Relaxed point defects in Mg2ZnS3 (Cmc21)

Each is one defect in a periodic cell, named by the atoms that it adds and removes. Nearby atoms may have rearranged, and its site needn't be the most stable one. Unless it was free, the lattice is the bulk crystal's, which may come from another functional.

One Zn vacancy (Mg24S36Zn11), relaxed in r2SCAN:
71
Lattice="11.8667 0 0 0 0 -12.7767 -17.8001 10.2765 19.1651" pbc="T T T"
S 5.933 1.055 -10.476
S -1.946 1.153 -10.266
S 1.946 1.153 -10.266
S 4.078 2.315 -7.183
S 7.789 2.315 -7.183
Mg -1.977 1.245 -6.703
Mg 1.977 1.245 -6.703
Zn 5.933 1.122 -6.385
S -1.904 1.167 -4.175
S 1.904 1.167 -4.175
S 5.933 1 -4.044
S 0 4.472 -3.899
S -7.817 4.565 -3.913
S -4.05 4.565 -3.913
Zn 0 2.173 -3.279
Mg 3.946 2.215 -3.249
Mg 7.921 2.215 -3.249
S 0 2.265 -0.916
S 3.997 2.239 -0.792
S 7.87 2.239 -0.792
S -1.936 5.681 -0.756
S 1.936 5.681 -0.756
S -5.933 5.796 -0.824
Zn 0 4.505 -0.743
Zn 5.933 1.137 -0.04
Mg -7.877 4.547 0.001
Mg -3.99 4.547 0.001
Mg -1.977 1.162 0.131
Mg 1.977 1.162 0.131
S -5.933 7.912 2.342
S -7.869 4.599 2.453
S -3.997 4.599 2.453
S -9.978 7.873 2.479
S -1.889 7.873 2.479
Mg 3.97 2.225 3.124
Mg 7.897 2.225 3.124
Zn -5.933 5.722 3.18
S 0 3.885 3.391
Mg -1.957 5.556 3.423
Mg 1.957 5.556 3.423
S 0 2.851 5.256
S -5.933 5.834 5.526
S -11.867 9.225 5.531
S -7.83 9.17 5.573
S -4.037 9.17 5.573
S -9.888 5.79 5.841
S -1.979 5.79 5.841
Mg -7.836 4.611 6.427
Mg -4.03 4.611 6.427
Zn -5.933 8.024 6.359
Mg -13.867 8.145 6.427
Mg -9.867 8.145 6.427
Zn 0 4.806 6.576
S -5.933 7.9 8.711
S -13.772 8.034 8.865
S -9.961 8.034 8.865
Mg -9.844 5.718 9.538
Mg -2.022 5.718 9.538
Mg -15.845 9.154 9.54
Mg -7.889 9.154 9.54
Zn -5.933 5.747 9.605
Zn -11.867 9.183 9.586
S -11.867 9.218 11.944
S -7.843 9.114 12.015
S -4.023 9.114 12.015
Mg -13.825 8.028 12.797
Mg -9.909 8.028 12.797
Zn -5.933 7.99 12.783
Mg -7.92 9.119 15.888
Mg -3.947 9.119 15.888
Zn -11.867 9.083 15.967
